Relaxed structures from a DFT study of Sn on In's site next to a vacancy of Ga in InGaZnO4 (P2/m)

They can include metastable forms and reference structures, such as a clean host or a free molecule. Learned potentials proposed many of the starting structures, and made any amorphous part.

A periodic cell (Ga23In23O96SnZn24, charge -1, net moment 1 μB), relaxed in HSEsol:
167
Lattice="-9.4319 3.2695 -8.5301 -1.9852 -9.8084 8.5301 -7.6937 6.5389 8.5301" pbc="T T T"
O -11.307 4.905 -5.361
O -8.536 3.271 -5.261
In -10.434 -0.002 -4.267
In -7.566 1.637 -4.267
In -10.418 3.268 -4.252
O -6.601 0.002 -3.264
O -12.32 3.284 -3.281
O -9.491 1.628 -3.152
O -9.502 -1.625 -3.147
Zn -12.369 6.565 -1.383
Zn -6.637 0.019 -1.292
Zn -12.375 0.064 -1.317
Zn -12.36 3.294 -1.305
Zn -6.615 3.282 -1.293
Ga -15.175 8.178 -1.304
Ga -9.504 -1.63 -1.225
Ga -9.496 1.634 -1.217
Ga -3.806 1.615 -1.204
Ga -9.488 4.902 -1.201
O -10.396 -3.271 -1.021
O -10.415 0.001 -1.029
O -4.685 -0.05 -1.004
O -10.402 3.265 -1.041
O -7.668 -1.628 -0.923
O -7.675 1.627 -0.907
O -13.381 1.668 -0.949
O -13.348 4.937 -0.916
O -9.478 -4.902 0.912
O -3.751 -1.66 0.925
O -9.472 -1.633 0.939
O -9.496 1.629 0.923
O -15.178 4.922 0.915
O -9.504 4.907 0.903
O -15.178 8.174 0.939
O -12.43 -3.266 1.02
O -6.736 -3.271 0.977
O -12.442 0.009 1.018
O -6.748 -0.012 1.049
O -1.002 -0.02 1.022
O -3.716 1.56 1.027
O -12.433 3.287 1.023
O -6.802 3.274 1.091
O -12.45 6.553 1.058
Ga -7.644 -4.901 1.194
Ga -7.636 -1.645 1.204
Ga -1.92 -1.644 1.222
Ga -7.653 1.637 1.221
Ga -13.347 4.919 1.221
Zn -10.468 -6.55 1.296
Zn -10.481 -3.271 1.321
Zn -4.779 -3.278 1.263
Ga -13.35 -1.631 1.302
Zn -10.492 0 1.322
Zn -4.776 -0.02 1.302
Ga -13.329 1.656 1.258
Zn -10.485 3.27 1.316
Zn -16.182 6.55 1.302
O -7.636 -4.813 3.135
O -4.886 -3.218 3.234
O -7.586 -1.728 3.171
O -13.179 -1.633 3.208
O -1.935 -1.637 3.153
O -13.3 1.636 3.181
O -7.663 1.594 3.162
O -4.869 3.196 3.208
O -13.354 4.904 3.159
O -7.686 4.897 3.18
O -13.344 8.196 3.169
O -10.496 -3.274 3.294
O -10.503 -0.007 3.288
O -4.833 -0.032 3.281
O -16.25 3.305 3.286
O -10.52 3.264 3.283
O -16.237 6.542 3.276
O -10.521 6.524 3.277
In -15.258 -1.632 3.965
In -15.271 1.635 4.224
In -3.846 1.645 4.203
In -6.697 3.263 4.238
In -6.684 -6.529 4.321
In -9.553 -4.912 4.27
In -3.885 -4.908 4.259
In -12.39 -3.274 4.325
Sn -6.685 -3.292 4.27
In -9.55 -1.64 4.284
In -3.845 -1.626 4.261
In -12.388 0.003 4.328
In -6.697 0.003 4.283
In -9.546 1.628 4.277
In -12.405 3.272 4.277
In -15.267 4.91 4.278
In -9.553 4.898 4.293
In -12.409 6.544 4.26
O -8.595 -6.529 5.249
O -5.797 -4.825 5.194
O -8.499 -3.274 5.241
O -2.907 -3.267 5.246
O -14.33 -3.232 5.189
O -14.329 -0.032 5.194
O -2.899 -6.524 5.28
O -5.813 -1.715 5.349
O -8.575 -0.028 5.273
O -8.577 3.25 5.274
O -14.301 3.262 5.261
O -5.754 -8.191 5.385
O -11.45 -4.91 5.394
O -11.422 -1.641 5.419
O -11.448 1.637 5.402
O -5.75 1.626 5.373
O -17.189 1.65 5.377
O -11.468 4.898 5.386
Zn -2.933 -6.603 7.232
Zn -14.357 -0.016 7.15
Zn -8.613 3.248 7.237
Zn -14.346 3.268 7.223
Zn -8.621 6.522 7.24
Zn -8.585 -3.297 7.252
Ga -11.472 -1.645 7.342
Ga -5.797 -1.641 7.341
Zn -8.609 -0.035 7.253
Ga -17.183 1.633 7.29
Ga -11.467 1.617 7.325
Ga -5.749 1.651 7.298
Ga -11.465 4.884 7.314
O -12.405 -3.274 7.478
O -18.069 -0.01 7.493
O -12.401 -0.006 7.487
O -6.651 0.032 7.487
O -12.377 3.253 7.508
O -6.651 3.289 7.49
O -3.94 -8.205 7.629
O -9.645 -4.902 7.604
O -15.348 -1.63 7.624
O -9.642 -1.649 7.632
O -15.348 1.619 7.601
O -9.63 1.614 7.628
O -9.629 4.882 7.615
O -6.786 -6.75 7.666
O -3.767 -4.902 7.725
O -6.779 -3.084 7.689
O -11.477 -1.64 9.435
O -11.464 1.618 9.447
O -5.696 -1.56 9.54
O -8.782 -3.288 9.638
O -14.442 0.01 9.575
O -8.718 -0.009 9.57
O -8.713 3.256 9.562
Zn -6.741 -6.53 9.655
Zn -6.739 -3.283 9.674
Ga -3.895 -8.191 9.771
Ga -9.654 -4.909 9.776
Zn -12.487 -3.27 9.841
Ga -15.339 -1.627 9.758
Ga -9.632 -1.65 9.757
Zn -12.49 -0.013 9.833
Zn -6.754 0.017 9.846
Ga -9.624 1.621 9.754
O -5.713 -4.908 9.969
O -6.85 -3.186 11.746
O -9.658 -1.608 11.694
O -9.66 1.644 11.685
O -12.504 -0.032 11.789
In -8.688 -3.266 12.765
In -11.545 -1.643 12.809
In -8.705 0.005 12.803
O -7.723 -4.902 13.847
O -10.566 -3.267 13.805

A periodic cell (Ga23In23O96SnZn24, charge -2), relaxed in HSEsol:
167
Lattice="-9.4319 3.2695 -8.5301 -1.9852 -9.8084 8.5301 -7.6937 6.5389 8.5301" pbc="T T T"
O -11.371 4.899 -5.394
O -8.511 3.219 -5.156
In -10.448 0.002 -4.259
In -10.447 3.271 -4.257
In -7.612 1.635 -3.854
O -12.351 3.28 -3.28
O -9.518 -1.683 -3.205
O -6.543 -0.1 -3.205
O -9.685 1.635 -3.141
O -7.694 1.631 -1.486
Ga -9.508 -1.681 -1.271
Zn -12.335 -0.006 -1.32
Zn -12.341 3.283 -1.308
Ga -9.513 4.951 -1.266
Zn -12.365 6.548 -1.309
Ga -3.745 1.632 -1.233
Ga -15.188 8.164 -1.227
O -10.412 -0.089 -1.12
Zn -6.675 0.008 -1.126
O -4.614 0.005 -1.116
Ga -9.509 1.634 -1.142
Zn -6.678 3.252 -1.112
O -10.416 3.359 -1.11
O -10.402 -3.318 -1.027
O -7.708 -1.722 -1.03
O -13.347 1.636 -0.921
O -13.363 4.913 -0.897
O -9.666 1.635 0.714
O -6.598 -0.23 0.844
O -9.486 -4.952 0.926
O -9.466 -1.662 0.931
O -3.743 -1.647 0.879
O -3.746 1.626 0.905
O -6.601 3.494 0.861
O -15.19 4.933 0.932
O -9.476 4.936 0.941
O -15.174 8.17 0.912
O -12.434 -3.273 1.038
O -6.75 -3.317 1.008
O -12.424 -0.012 1.042
O -0.99 -0.005 1.04
O -12.44 3.284 1.045
O -12.461 6.559 1.042
Ga -7.653 -4.927 1.234
Ga -13.332 -1.634 1.202
Ga -7.626 -1.643 1.204
Ga -1.923 -1.63 1.219
Ga -13.31 1.631 1.2
Zn -10.423 3.252 1.25
Ga -13.348 4.909 1.226
Zn -10.469 -3.288 1.282
Zn -4.799 -3.239 1.28
Zn -10.415 0.017 1.253
Zn -4.795 0.007 1.285
Zn -10.465 -6.574 1.422
Zn -16.167 6.562 1.422
O -13.341 -1.628 3.144
O -1.968 -1.632 3.129
O -13.318 1.625 3.147
O -7.648 -4.899 3.155
O -4.834 -3.254 3.244
O -7.652 -1.624 3.16
O -13.339 4.895 3.151
O -7.656 4.905 3.163
O -13.37 8.179 3.23
O -10.51 -3.266 3.257
O -4.822 0.009 3.258
O -10.47 0.083 3.273
O -7.734 1.638 3.336
O -10.471 3.181 3.267
O -16.215 3.267 3.255
O -4.806 3.266 3.267
O -10.534 6.535 3.259
O -16.205 6.584 3.372
In -12.413 -3.267 4.223
In -9.551 -1.635 4.241
In -3.865 -1.623 4.247
In -12.399 0 4.238
In -6.715 0.025 4.221
In -15.259 1.625 4.24
In -6.713 3.249 4.222
In -12.397 3.271 4.235
In -9.553 4.911 4.24
In -6.713 -6.532 4.308
In -9.553 -4.905 4.308
In -3.863 -4.896 4.251
In -6.707 -3.26 4.257
In -15.268 -1.642 4.261
Sn -9.515 1.638 4.256
In -3.854 1.637 4.254
In -15.258 4.9 4.308
In -12.415 6.542 4.298
O -2.88 -6.537 5.24
O -14.288 -3.267 5.25
O -2.926 -3.268 5.237
O -14.279 -0.002 5.243
O -14.266 3.219 5.24
O -8.535 -6.44 5.337
O -11.499 -4.856 5.334
O -8.581 -3.229 5.259
O -11.461 -1.614 5.349
O -8.664 0.041 5.289
O -8.665 3.237 5.283
O -11.432 4.864 5.346
O -5.714 -8.17 5.358
O -5.746 -4.869 5.371
O -5.783 -1.607 5.376
O -17.173 1.624 5.356
O -11.345 1.63 5.352
O -5.743 1.634 5.391
Zn -2.917 -6.542 7.207
Zn -8.626 -3.257 7.23
Zn -14.344 -0.017 7.22
Zn -14.342 3.245 7.219
Zn -8.605 6.535 7.224
Ga -5.755 -4.913 7.31
Ga -11.473 -1.611 7.286
Ga -5.751 -1.633 7.303
Zn -8.618 0.01 7.258
Ga -17.181 1.604 7.295
Ga -11.451 1.648 7.316
Ga -5.759 1.647 7.306
Zn -8.606 3.28 7.259
Ga -11.455 4.91 7.297
O -6.603 -6.553 7.437
O -9.698 -4.821 7.529
O -6.66 -3.264 7.505
O -12.398 -3.221 7.501
O -18.077 -0.021 7.463
O -12.375 0.027 7.464
O -6.662 0.005 7.523
O -12.367 3.265 7.458
O -6.665 3.272 7.482
O -3.89 -8.182 7.617
O -3.913 -4.908 7.6
O -15.35 -1.637 7.569
O -9.647 -1.608 7.607
O -15.355 1.603 7.601
O -9.623 1.649 7.644
O -9.613 4.907 7.608
O -5.723 -4.902 9.436
O -11.47 -1.603 9.441
O -11.467 1.649 9.432
O -5.726 -1.639 9.451
O -8.726 -3.225 9.554
O -14.442 -0.025 9.56
O -8.715 0.012 9.562
O -8.686 3.277 9.572
Ga -3.906 -8.181 9.738
Ga -9.615 -4.896 9.731
Ga -9.635 -1.618 9.741
Ga -9.624 1.652 9.749
Zn -6.777 -6.555 9.817
Zn -12.476 -3.254 9.816
Zn -6.763 -3.288 9.805
Zn -12.485 0.02 9.836
Zn -6.738 0.001 9.822
Ga -15.353 -1.638 9.862
O -9.638 -1.634 11.672
O -9.646 1.64 11.663
O -6.797 -3.278 11.784
O -12.524 0.014 11.793
In -8.686 -3.28 12.788
In -11.546 -1.631 12.778
In -8.69 -0.009 12.759
O -10.574 -3.268 13.781
O -7.76 -4.926 13.885
